Relaxed point defects in ZnGa2GeN4 (Pmn21)

Each is one defect in a periodic cell, named by the atoms that it adds and removes. Nearby atoms may have rearranged, and its site needn't be the most stable one. Unless it was free, the lattice is the bulk crystal's, which may come from another functional.

Ga in place of one N atom (Ga17Ge8N31Zn8, charge +3, atomic moments summing to 0.7 μB), loosely relaxed in r2SCAN:
64
Lattice="6.3952 5.4794 -5.1858 6.3952 -5.4794 -5.1858 -6.3952 5.4794 -5.1858" pbc="T T T"
Zn 3.206 4.564 -12.951
Ge 6.397 4.522 -12.946
N 4.879 3.635 -12.324
N 7.915 3.635 -12.324
N 3.207 6.454 -12.244
Ga 1.726 3.569 -10.476
Ge 3.176 0.919 -10.395
Ge 9.617 0.92 -10.395
Ga 4.808 3.644 -10.387
Ga 7.985 3.644 -10.387
Ge 3.181 6.373 -10.383
Ga 1.653 9.193 -10.305
Zn 6.397 0.884 -10.246
N 4.671 1.821 -9.776
N 8.122 1.822 -9.776
N 3.191 4.602 -9.789
N 1.66 1.822 -9.714
Ga 0.003 5.549 -9.731
N 1.57 7.159 -9.708
N 6.396 4.447 -9.64
N 0.001 9.922 -9.637
Ga 4.709 1.781 -7.882
Ga 8.085 1.781 -7.882
Ge 6.397 -0.981 -7.788
Zn 3.193 -0.915 -7.766
Ga -1.576 1.788 -7.757
Ga 1.579 1.788 -7.756
Ge 6.397 4.509 -7.772
Zn -3.198 4.529 -7.749
Zn 3.202 4.529 -7.748
Ga -1.595 7.28 -7.703
Ga 1.599 7.28 -7.703
Ge 0.003 4.527 -7.516
N 6.397 0.848 -7.423
N 4.877 -1.876 -7.176
N 7.917 -1.876 -7.176
N 0.001 0.815 -7.207
N 3.192 0.975 -7.057
N -1.536 3.604 -7.08
N 1.54 3.603 -7.078
N 4.922 3.562 -7.075
N 7.872 3.562 -7.075
N -3.209 6.439 -7.072
N 0.002 6.353 -7.09
N 3.212 6.439 -7.072
Zn 6.395 2.005 -5.874
Ga 4.673 -1.909 -5.29
Zn 6.396 -4.604 -5.191
Zn 0.001 0.878 -5.177
Ge 3.217 0.894 -5.197
Ga -1.61 3.614 -5.137
Ga 1.613 3.614 -5.135
Ga 4.745 3.714 -5.118
N 3.207 -0.878 -4.604
N -3.184 4.628 -4.599
N 3.187 4.629 -4.599
N 4.737 -3.657 -4.529
N 4.828 1.681 -4.522
N -1.725 1.785 -4.538
N 1.727 1.785 -4.538
N 0.001 4.421 -4.463
Ga -1.588 1.756 -2.613
Ga 1.591 1.756 -2.613
N 0.001 0.802 -2.032

Ga in place of one N atom (Ga17Ge8N31Zn8, charge +1, atomic moments summing to 0.7 μB), loosely relaxed in r2SCAN:
64
Lattice="6.3952 5.4794 -5.1858 6.3952 -5.4794 -5.1858 -6.3952 5.4794 -5.1858" pbc="T T T"
Ge 6.391 4.312 -12.963
Zn 3.234 4.572 -12.973
N 4.825 3.504 -12.335
N 7.957 3.504 -12.335
N 3.134 6.485 -12.269
Ge 3.204 0.914 -10.383
Zn 6.391 0.888 -10.401
Ge 9.579 0.914 -10.383
Ga 4.783 3.617 -10.406
Ga 7.998 3.617 -10.406
Ga 1.6 3.693 -10.405
Ge 3.189 6.408 -10.403
Ga 1.609 9.105 -10.372
Zn -0.004 0.882 -10.329
N 1.7 1.852 -9.766
N 3.217 4.631 -9.848
N 4.708 1.804 -9.731
N 8.074 1.804 -9.731
N -0.004 4.459 -9.663
N 1.688 7.275 -9.74
N -0.004 9.905 -9.679
N 6.391 4.418 -9.643
Ga 1.846 2.052 -7.852
Zn 3.153 -0.909 -7.787
Ge 6.391 -0.939 -7.808
Ga 4.845 1.802 -7.8
Ga 7.938 1.802 -7.8
Ga -1.853 2.052 -7.85
Ge -0.004 4.552 -7.798
Zn 3.272 4.625 -7.822
Ga -1.62 7.206 -7.802
Ga 1.612 7.206 -7.802
Ge 6.391 4.485 -7.741
N 6.391 0.824 -7.222
N -0.004 6.312 -7.238
N 4.877 -1.797 -7.147
N 7.905 -1.798 -7.148
N 3.254 1.005 -7.084
N 4.873 3.62 -7.132
N 7.909 3.62 -7.131
N -1.586 3.806 -7.139
N 1.577 3.805 -7.14
N -3.229 6.462 -7.057
N 3.222 6.462 -7.057
Ga -0.003 0.941 -7.003
Ga 4.787 -1.787 -5.219
Ge 3.198 0.929 -5.218
Zn 6.392 0.89 -5.192
Ga 4.779 3.625 -5.186
Ga -1.619 3.691 -5.201
Ga 1.611 3.691 -5.201
N 3.169 -0.848 -4.663
N 4.687 -3.627 -4.579
Zn -0.005 0.91 -4.563
N 4.699 1.795 -4.554
N -3.219 4.625 -4.624
N 3.21 4.625 -4.624
N -1.722 1.857 -4.534
N 1.713 1.857 -4.535
N -0.004 4.46 -4.488
Zn 3.115 -0.854 -2.637
Ga -1.639 1.867 -2.544
Ga 1.632 1.866 -2.545
N -0.004 0.845 -2.106

Ga in place of one N atom (Ga17Ge8N31Zn8, charge -1, atomic moments summing to 0.7 μB), loosely relaxed in r2SCAN:
64
Lattice="6.3952 5.4794 -5.1858 6.3952 -5.4794 -5.1858 -6.3952 5.4794 -5.1858" pbc="T T T"
Ge 6.358 4.488 -12.981
Zn 3.183 4.623 -12.843
N 7.884 3.627 -12.335
N 4.845 3.651 -12.309
N 3.199 6.549 -12.253
Ge 3.216 0.898 -10.418
Zn 6.384 0.87 -10.396
Ga 4.8 3.63 -10.388
Ga 7.984 3.644 -10.4
Ge 3.199 6.452 -10.401
Ga 1.609 9.129 -10.377
Ge 9.601 0.936 -10.347
Ga 1.561 3.644 -10.276
N 1.662 1.725 -9.861
N 3.221 4.657 -9.889
N -0.091 4.542 -9.762
N 4.687 1.819 -9.721
N 8.07 1.821 -9.745
N 6.392 4.458 -9.666
N 1.688 7.304 -9.72
N -0.002 9.911 -9.664
Ga 1.626 1.595 -7.907
Ge -0.096 4.668 -7.862
Zn 3.52 4.772 -7.923
Zn 3.198 -0.994 -7.808
Ga -1.564 1.846 -7.786
Ga 4.768 1.806 -7.778
Ga 7.987 1.83 -7.802
Ge 6.44 4.527 -7.799
Ga 1.56 7.27 -7.774
Ga -1.672 7.354 -7.83
Ge 6.371 -0.916 -7.706
N -0.027 0.769 -7.237
N 6.398 0.884 -7.225
N -0.112 6.453 -7.247
N 4.876 -1.857 -7.13
N 7.887 -1.825 -7.079
N 3.253 0.848 -7.071
N 4.949 3.639 -7.133
N 7.925 3.648 -7.134
N -1.563 3.676 -7.148
Ga 1.706 3.674 -7.135
N -3.196 6.466 -7.086
N 3.214 6.549 -7.042
Zn 6.341 -4.626 -5.203
Ga 4.745 -1.819 -5.21
Zn 0.029 0.91 -5.204
Ge 3.158 0.925 -5.202
Zn 6.371 0.957 -5.21
Ga -1.562 3.665 -5.203
Ga 4.758 3.678 -5.195
Ga 1.651 3.682 -4.918
N 3.159 -0.86 -4.635
N -1.672 1.829 -4.556
N 4.659 1.849 -4.581
N -3.184 4.606 -4.646
N 4.713 -3.632 -4.539
N 3.287 4.701 -4.461
N 1.679 1.776 -4.429
N -0.028 4.497 -4.371
Zn 3.179 -0.904 -2.619
Ga -1.573 1.842 -2.615
Ga 1.576 1.806 -2.508
N -0.032 0.817 -2.04

Ga in place of one Zn atom (Ga17Ge8N32Zn7, charge +1), relaxed in r2SCAN:
64
Lattice="6.3952 5.4794 -5.1858 6.3952 -5.4794 -5.1858 -6.3952 5.4794 -5.1858" pbc="T T T"
Ge 6.394 4.541 -12.955
N 4.886 3.65 -12.326
N 7.902 3.65 -12.326
N 3.198 6.488 -12.249
Ga -0.002 0.891 -10.359
Ge 3.202 0.924 -10.386
Zn 6.394 0.901 -10.368
Ge 9.584 0.924 -10.386
Ga 1.596 3.67 -10.381
Ga 4.788 3.661 -10.375
Ga 7.998 3.661 -10.375
Ge 3.193 6.414 -10.374
Ga 1.615 9.127 -10.381
N 3.188 4.627 -9.818
N 1.63 1.792 -9.749
N 4.687 1.833 -9.727
N 8.099 1.833 -9.727
N -0.002 4.465 -9.653
N 1.681 7.311 -9.726
N -0.002 10.01 -9.678
N 6.393 4.474 -9.646
Zn 3.197 -0.901 -7.776
Ge 6.394 -0.938 -7.788
Zn 9.59 -0.901 -7.776
Ga -1.597 1.82 -7.763
Ga 1.594 1.82 -7.763
Ga 4.798 1.816 -7.781
Ga 7.988 1.816 -7.781
Ge -0.002 4.538 -7.78
Ge 6.393 4.522 -7.778
Zn 3.194 4.576 -7.78
Ga -1.591 7.295 -7.779
Ga 1.588 7.295 -7.779
N -0.002 0.844 -7.231
N 6.393 0.843 -7.228
N -0.001 6.32 -7.22
N 4.886 -1.832 -7.134
N 7.902 -1.832 -7.135
N 3.194 1.009 -7.062
N -1.513 3.645 -7.137
N 1.51 3.645 -7.137
N 4.88 3.649 -7.133
N 7.907 3.649 -7.134
N -3.2 6.487 -7.065
N 3.197 6.487 -7.066
Ga 4.795 -1.809 -5.194
Zn -0.002 0.898 -5.184
Ge 3.199 0.934 -5.188
Zn 6.394 0.896 -5.188
Ga 4.777 3.647 -5.195
Ga -1.601 3.654 -5.189
Ga 1.597 3.655 -5.188
N 4.761 -3.687 -4.563
N 3.203 -0.853 -4.632
N -3.2 4.63 -4.63
N 3.197 4.63 -4.63
N -1.687 1.821 -4.537
N 1.683 1.821 -4.537
N 4.711 1.831 -4.54
N -0.002 4.47 -4.473
Zn 3.198 -0.903 -2.593
Ga -1.609 1.828 -2.6
Ga 1.605 1.828 -2.6
N -0.002 0.839 -1.965

Ge in place of one N atom (Ga16Ge9N31Zn8, charge +1, atomic moments summing to 1.5 μB), loosely relaxed in r2SCAN:
64
Lattice="6.3952 5.4794 -5.1858 6.3952 -5.4794 -5.1858 -6.3952 5.4794 -5.1858" pbc="T T T"
Ge 6.343 4.47 -12.963
Zn 3.185 4.608 -12.846
N 4.84 3.63 -12.294
N 7.873 3.629 -12.313
N 3.174 6.52 -12.24
Ge 3.207 0.904 -10.385
Zn 6.374 0.872 -10.376
Ga 4.787 3.624 -10.369
Ga 7.965 3.637 -10.374
Ge 3.174 6.445 -10.387
Ga 1.593 9.124 -10.359
Ge 9.577 0.933 -10.338
Ga 1.552 3.657 -10.335
N 3.19 4.642 -9.865
N 1.655 1.775 -9.778
N -0.094 4.515 -9.769
N 4.682 1.812 -9.708
N 8.052 1.811 -9.73
N 1.665 7.298 -9.711
N 6.372 4.451 -9.644
N -0.012 9.922 -9.643
Ga 1.579 1.463 -7.889
Ge -0.179 4.651 -7.915
Zn 3.536 4.782 -7.924
Zn 3.177 -0.983 -7.79
Ga -1.614 1.822 -7.782
Ga 4.773 1.804 -7.773
Ga 7.965 1.816 -7.788
Ge 6.422 4.519 -7.777
Ga -1.674 7.324 -7.797
Ga 1.555 7.282 -7.773
Ge 6.351 -0.925 -7.718
N -0.058 0.774 -7.208
N 6.374 0.862 -7.22
N -0.088 6.39 -7.234
N 4.848 -1.847 -7.134
N 7.873 -1.842 -7.11
N 4.915 3.63 -7.115
N 7.904 3.632 -7.115
N -1.565 3.652 -7.139
Ge 1.691 3.674 -7.08
N -3.216 6.456 -7.052
N 3.207 0.913 -7.045
N 3.188 6.521 -7.036
Zn 6.329 -4.621 -5.184
Ga 4.723 -1.84 -5.212
Zn -0.012 0.886 -5.168
Ge 3.16 0.905 -5.161
Zn 6.361 0.952 -5.209
Ga -1.593 3.655 -5.187
Ga 4.769 3.661 -5.173
Ga 1.654 3.624 -4.788
N 3.154 -0.874 -4.62
N 4.656 1.833 -4.55
N -3.204 4.612 -4.624
N 4.692 -3.647 -4.532
N -1.697 1.823 -4.543
N 3.255 4.672 -4.493
N 1.662 1.743 -4.423
N -0.024 4.473 -4.401
Zn 3.151 -0.916 -2.595
Ga -1.591 1.838 -2.604
Ga 1.556 1.773 -2.493
N -0.049 0.812 -2.014

Ge in place of one N atom (Ga16Ge9N31Zn8, charge +3, atomic moments summing to 1.5 μB), loosely relaxed in r2SCAN:
64
Lattice="6.3952 5.4794 -5.1858 6.3952 -5.4794 -5.1858 -6.3952 5.4794 -5.1858" pbc="T T T"
Ge 6.391 4.293 -13.035
N 4.841 3.587 -12.322
N 7.935 3.575 -12.328
N 3.151 6.47 -12.27
Ge 3.222 0.897 -10.384
Zn 6.39 0.888 -10.389
Ge 9.557 0.912 -10.403
Ga 4.777 3.624 -10.375
Ga 7.996 3.629 -10.383
Ga 1.584 3.7 -10.411
Ge 3.181 6.398 -10.396
Ga 1.621 9.108 -10.388
N 1.692 1.833 -9.759
N 3.197 4.622 -9.832
N 4.702 1.809 -9.722
N 8.071 1.811 -9.737
N -0.014 4.459 -9.669
N 1.69 7.288 -9.742
N -0.004 9.926 -9.695
N 6.386 4.406 -9.629
Ga -1.914 2.041 -7.938
Ga 1.985 2.087 -7.917
Ge 6.388 -0.951 -7.811
Zn 3.176 -0.915 -7.796
Zn 9.595 -0.909 -7.802
Ga 4.864 1.795 -7.794
Ga 7.934 1.799 -7.806
Ge -0.022 4.562 -7.816
Zn 3.254 4.622 -7.811
Ga -1.607 7.237 -7.803
Ga 1.598 7.235 -7.813
Ge 6.388 4.478 -7.734
N 4.871 -1.815 -7.164
N 6.396 0.812 -7.212
N -0.003 6.32 -7.232
N 7.903 -1.806 -7.142
N 3.237 0.991 -7.064
N 4.86 3.618 -7.133
N 7.912 3.618 -7.136
N -1.558 3.738 -7.139
N 1.515 3.721 -7.122
N -3.194 6.467 -7.053
N 3.189 6.463 -7.08
Ge -0.019 1.027 -6.888
Zn 6.378 -4.582 -5.176
Ga 4.78 -1.78 -5.24
Ge 3.206 0.933 -5.181
Zn 6.395 0.894 -5.19
Ga 4.762 3.632 -5.196
Ga -1.615 3.678 -5.187
Ga 1.603 3.678 -5.162
N 3.177 -0.848 -4.651
N 4.677 -3.631 -4.622
N -1.706 1.831 -4.56
N -3.212 4.615 -4.628
N 3.201 4.629 -4.638
Zn 0.039 0.893 -4.538
N 4.715 1.811 -4.55
N 1.745 1.867 -4.486
N -0.009 4.462 -4.489
Zn 3.125 -0.861 -2.626
Ga -1.63 1.845 -2.549
Ga 1.639 1.858 -2.521
N 0 0.835 -2.098

Ge in place of one N atom (Ga16Ge9N31Zn8, charge +5), relaxed in r2SCAN:
64
Lattice="6.3952 5.4794 -5.1858 6.3952 -5.4794 -5.1858 -6.3952 5.4794 -5.1858" pbc="T T T"
Ge 6.397 4.523 -12.948
Zn 3.206 4.56 -12.938
N 4.886 3.631 -12.318
N 7.908 3.63 -12.318
N 3.211 6.446 -12.248
Ga 1.76 3.558 -10.468
Ge 3.162 0.908 -10.395
Ge 9.631 0.91 -10.396
Ga 4.812 3.662 -10.386
Ga 7.983 3.661 -10.387
Ge 3.171 6.36 -10.394
Ga 1.635 9.219 -10.312
Zn 6.397 0.922 -10.066
N 4.668 1.82 -9.817
N 8.124 1.82 -9.816
N 3.185 4.6 -9.787
N 1.66 1.824 -9.711
N 1.546 7.175 -9.728
N 6.397 4.449 -9.647
N 0.002 9.938 -9.634
Ge -0.001 5.845 -9.512
Ga 4.673 1.784 -7.911
Ga 8.12 1.784 -7.911
Ge 6.397 -0.981 -7.808
Zn 3.194 -0.921 -7.75
Ga -1.57 1.757 -7.763
Ga 1.573 1.758 -7.763
Zn -3.212 4.534 -7.76
Zn 3.216 4.535 -7.759
Ge 6.397 4.515 -7.79
Ga -1.676 7.318 -7.702
Ga 1.678 7.317 -7.704
N 0.001 6.228 -7.551
N 6.397 0.846 -7.519
N 4.895 -1.869 -7.162
N 7.9 -1.868 -7.163
N 0.002 0.81 -7.195
N 3.188 0.967 -7.063
N -1.571 3.58 -7.071
N 1.575 3.581 -7.072
N 4.931 3.552 -7.081
N 7.864 3.552 -7.081
Ge 0.002 4.438 -7.116
N -3.223 6.424 -7.068
N 3.225 6.424 -7.068
Zn 6.396 2.092 -6.05
Ga 4.642 -1.92 -5.28
Zn 6.396 -4.595 -5.19
Zn 0.001 0.878 -5.17
Ge 3.226 0.88 -5.208
Ga -1.687 3.565 -5.091
Ga 1.69 3.565 -5.091
Ga 4.764 3.74 -5.126
N 3.213 -0.879 -4.602
N 0.001 4.402 -4.561
N -3.202 4.628 -4.582
N 3.205 4.628 -4.583
N 4.738 -3.655 -4.524
N 4.851 1.696 -4.541
N -1.745 1.76 -4.518
N 1.747 1.76 -4.519
Ga -1.572 1.748 -2.596
Ga 1.574 1.748 -2.597
N 0.002 0.794 -2.022

Ge in place of one N atom (Ga16Ge9N31Zn8, charge -1), loosely relaxed in r2SCAN:
64
Lattice="6.3952 5.4794 -5.1858 6.3952 -5.4794 -5.1858 -6.3952 5.4794 -5.1858" pbc="T T T"
Ge 6.391 4.359 -13.02
Zn 3.235 4.587 -12.958
N 4.844 3.518 -12.337
N 7.937 3.518 -12.337
N 3.097 6.5 -12.258
Ge 3.221 0.924 -10.397
Zn 6.391 0.886 -10.406
Ge 9.561 0.924 -10.397
Ga 4.812 3.645 -10.399
Ga 7.97 3.645 -10.399
Ga 1.614 3.702 -10.405
Ge 3.212 6.43 -10.393
Ga 1.619 9.102 -10.379
Zn -0.004 0.896 -10.258
N 3.227 4.644 -9.851
N 1.742 1.877 -9.814
N 4.723 1.813 -9.736
N 8.058 1.813 -9.737
N -0.004 4.455 -9.658
N 1.678 7.271 -9.742
N -0.004 9.869 -9.723
N 6.391 4.396 -9.569
Ga -1.794 1.946 -7.871
Ga 1.786 1.947 -7.871
Zn 3.15 -0.892 -7.772
Ge 6.391 -0.934 -7.813
Ga 4.846 1.821 -7.8
Ga 7.936 1.821 -7.801
Ge -0.004 4.517 -7.784
Zn 3.251 4.608 -7.82
Ga -1.615 7.217 -7.807
Ga 1.607 7.217 -7.808
Ge 6.392 4.521 -7.717
N 6.392 0.832 -7.234
N -0.004 6.298 -7.245
N 4.88 -1.789 -7.144
N 7.901 -1.79 -7.144
N 3.291 1.021 -7.072
N 4.871 3.635 -7.126
N 7.912 3.634 -7.126
N -1.586 3.759 -7.141
N 1.578 3.76 -7.14
N -3.212 6.457 -7.065
N 3.204 6.457 -7.065
Ge -0.003 0.921 -7.016
Ga 4.774 -1.778 -5.22
Zn 6.392 0.886 -5.201
Ge 3.176 0.951 -5.208
Ga 4.767 3.621 -5.193
Ga -1.62 3.656 -5.197
Ga 1.611 3.657 -5.196
Zn -0.005 0.907 -4.804
N 3.161 -0.835 -4.666
N 4.644 -3.603 -4.628
N 4.71 1.791 -4.556
N -3.213 4.635 -4.619
N 3.205 4.635 -4.619
N -0.005 4.462 -4.495
N -1.76 1.882 -4.443
N 1.751 1.882 -4.443
Zn 3.137 -0.872 -2.636
Ga -1.621 1.852 -2.522
Ga 1.613 1.851 -2.523
N -0.004 0.852 -2.01

Ge in place of one N atom (Ga16Ge9N31Zn8, charge +2, atomic moments summing to 0.7 μB), loosely relaxed in r2SCAN:
64
Lattice="6.3952 5.4794 -5.1858 6.3952 -5.4794 -5.1858 -6.3952 5.4794 -5.1858" pbc="T T T"
Ge 6.355 4.483 -12.957
Zn 3.187 4.615 -12.837
N 7.88 3.634 -12.307
N 4.843 3.652 -12.288
N 3.184 6.524 -12.235
Ge 3.211 0.9 -10.398
Zn 6.373 0.876 -10.374
Ga 1.538 3.644 -10.354
Ga 4.786 3.617 -10.368
Ga 7.964 3.638 -10.368
Ge 3.163 6.448 -10.383
Ga 1.593 9.126 -10.353
Ge 9.572 0.932 -10.327
N 1.656 1.77 -9.793
N -0.097 4.518 -9.787
N 3.165 4.631 -9.842
N 4.681 1.81 -9.712
N 8.051 1.81 -9.728
N 1.658 7.3 -9.71
N 6.365 4.45 -9.641
N -0.008 9.926 -9.637
Ge -0.183 4.706 -7.95
Ga 1.621 1.453 -7.918
Zn 3.578 4.793 -7.947
Zn 3.176 -0.986 -7.798
Ga -1.602 1.817 -7.788
Ga 4.779 1.787 -7.78
Ga 7.969 1.806 -7.788
Ge 6.419 4.517 -7.78
Ga -1.685 7.346 -7.798
Ga 1.542 7.296 -7.776
Ge 6.343 -0.931 -7.718
N -0.027 0.805 -7.209
N 6.377 0.856 -7.223
N -0.099 6.414 -7.233
N 4.837 -1.86 -7.137
N 7.872 -1.848 -7.124
N -1.508 3.647 -7.135
N 4.881 3.622 -7.11
N 7.898 3.625 -7.112
N -3.217 6.453 -7.063
N 3.218 0.907 -7.044
Ge 1.642 3.686 -7.041
N 3.154 6.469 -7.037
Zn 6.326 -4.623 -5.185
Ga 4.714 -1.841 -5.214
Zn -0.016 0.882 -5.165
Ge 3.163 0.903 -5.159
Zn 6.358 0.962 -5.218
Ga -1.59 3.649 -5.177
Ga 4.778 3.658 -5.157
Ga 1.675 3.635 -4.728
N 3.154 -0.873 -4.609
N -3.199 4.61 -4.633
N 4.69 -3.647 -4.538
N -1.703 1.813 -4.541
N 4.656 1.833 -4.548
N 3.269 4.674 -4.485
N 1.659 1.747 -4.437
N -0.02 4.473 -4.406
Zn 3.159 -0.921 -2.589
Ga -1.599 1.829 -2.605
Ga 1.548 1.76 -2.497
N -0.06 0.804 -2.014

Ge in place of one N atom (Ga16Ge9N31Zn8, charge +4, atomic moments summing to 0.7 μB), loosely relaxed in r2SCAN:
64
Lattice="6.3952 5.4794 -5.1858 6.3952 -5.4794 -5.1858 -6.3952 5.4794 -5.1858" pbc="T T T"
Ge 6.397 4.504 -12.95
Zn 3.19 4.535 -12.925
N 4.887 3.612 -12.316
N 7.907 3.612 -12.317
N 3.2 6.423 -12.241
Zn 0.001 0.879 -10.367
Ge 3.18 0.911 -10.395
Ge 9.613 0.911 -10.395
Ga 1.728 3.564 -10.399
Ga 4.806 3.66 -10.385
Ga 7.988 3.66 -10.386
Ge 3.197 6.384 -10.383
Ga 1.673 9.226 -10.294
Zn 6.397 0.865 -10.086
N 4.685 1.821 -9.812
N 8.108 1.822 -9.812
N 3.189 4.617 -9.77
N 1.674 1.798 -9.697
N 1.629 7.259 -9.733
N 6.397 4.452 -9.647
Ge 0.001 5.934 -9.634
N 0.002 9.927 -9.639
Ga 4.681 1.775 -7.903
Ga 8.113 1.775 -7.903
Ge 6.397 -0.976 -7.751
Ga -1.587 1.729 -7.751
Ge 6.397 4.532 -7.791
Zn 3.209 -0.944 -7.74
Ga 1.591 1.729 -7.75
Zn -3.203 4.524 -7.74
Zn 3.207 4.524 -7.74
Ga -1.649 7.286 -7.718
Ga 1.651 7.286 -7.718
Ge 0.003 4.287 -7.598
N 0.001 6.182 -7.634
N 6.397 0.863 -7.48
N 0.002 0.79 -7.194
N 4.897 -1.871 -7.103
N 7.897 -1.871 -7.102
N 3.199 0.943 -7.055
N -1.575 3.546 -7.059
N 1.579 3.546 -7.057
N 4.936 3.559 -7.078
N 7.858 3.559 -7.078
N -3.218 6.423 -7.067
N 3.221 6.423 -7.067
Zn 6.397 2.195 -6.062
Ga 4.668 -1.915 -5.216
Zn 0.002 0.884 -5.167
Ge 3.201 0.906 -5.196
Ga -1.61 3.603 -5.118
Ga 1.614 3.604 -5.116
Ga 4.726 3.746 -5.108
N 3.21 -0.862 -4.584
N -3.161 4.637 -4.578
N 3.165 4.637 -4.577
N 4.723 -3.681 -4.511
N -1.716 1.786 -4.514
N 1.718 1.785 -4.513
N 4.767 1.781 -4.546
N 0.002 4.406 -4.448
Ga -1.578 1.766 -2.586
Ga 1.581 1.766 -2.585
N 0.001 0.806 -2.017

Ge in place of one Zn atom (Ga16Ge9N32Zn7, charge +2), relaxed in r2SCAN:
64
Lattice="6.3952 5.4794 -5.1858 6.3952 -5.4794 -5.1858 -6.3952 5.4794 -5.1858" pbc="T T T"
Zn 3.195 4.58 -12.96
Ge 6.394 4.547 -12.932
N 4.887 3.653 -12.33
N 7.901 3.652 -12.33
N 3.201 6.488 -12.249
Ge -0.002 0.886 -10.363
Ge 3.212 0.907 -10.4
Zn 6.394 0.903 -10.366
Ge 9.575 0.907 -10.4
Ga 1.586 3.69 -10.39
Ga 4.785 3.664 -10.375
Ga 8.001 3.665 -10.375
Ge 3.19 6.413 -10.372
Ga 1.634 9.119 -10.388
N 1.58 1.763 -9.767
N 3.181 4.622 -9.82
N 4.668 1.838 -9.726
N 8.119 1.838 -9.726
N 1.676 7.316 -9.725
N -0.002 10.064 -9.694
N -0.002 4.469 -9.65
N 6.393 4.477 -9.636
Zn 3.197 -0.899 -7.775
Ge 6.393 -0.934 -7.795
Ga 4.795 1.811 -7.781
Ga 7.992 1.811 -7.781
Ge -0.001 4.541 -7.777
Ge 6.393 4.497 -7.772
Zn 3.192 4.575 -7.784
Ga -1.585 7.295 -7.778
Ga 1.582 7.295 -7.779
Ga -1.593 1.821 -7.741
Ga 1.591 1.822 -7.741
N -0.001 0.848 -7.228
N 6.393 0.845 -7.233
N -0.001 6.32 -7.215
N 4.887 -1.829 -7.136
N 7.899 -1.829 -7.136
N 3.191 1.008 -7.062
N -1.515 3.645 -7.141
N 1.512 3.645 -7.141
N 4.876 3.646 -7.132
N 7.911 3.647 -7.132
N -3.199 6.486 -7.07
N 3.196 6.486 -7.07
Ga 4.805 -1.788 -5.205
Zn -0.002 0.897 -5.178
Ge 3.203 0.933 -5.186
Zn 6.394 0.899 -5.194
Ga 4.758 3.638 -5.202
Ga -1.596 3.652 -5.19
Ga 1.592 3.652 -5.189
N 4.811 -3.717 -4.581
N 3.21 -0.858 -4.633
N -3.2 4.627 -4.628
N 3.196 4.627 -4.628
N -1.684 1.816 -4.532
N 1.681 1.815 -4.532
N 4.716 1.835 -4.539
N -0.002 4.473 -4.477
Zn 3.2 -0.905 -2.598
Ga -1.628 1.843 -2.603
Ga 1.625 1.844 -2.602
N -0.002 0.835 -1.91
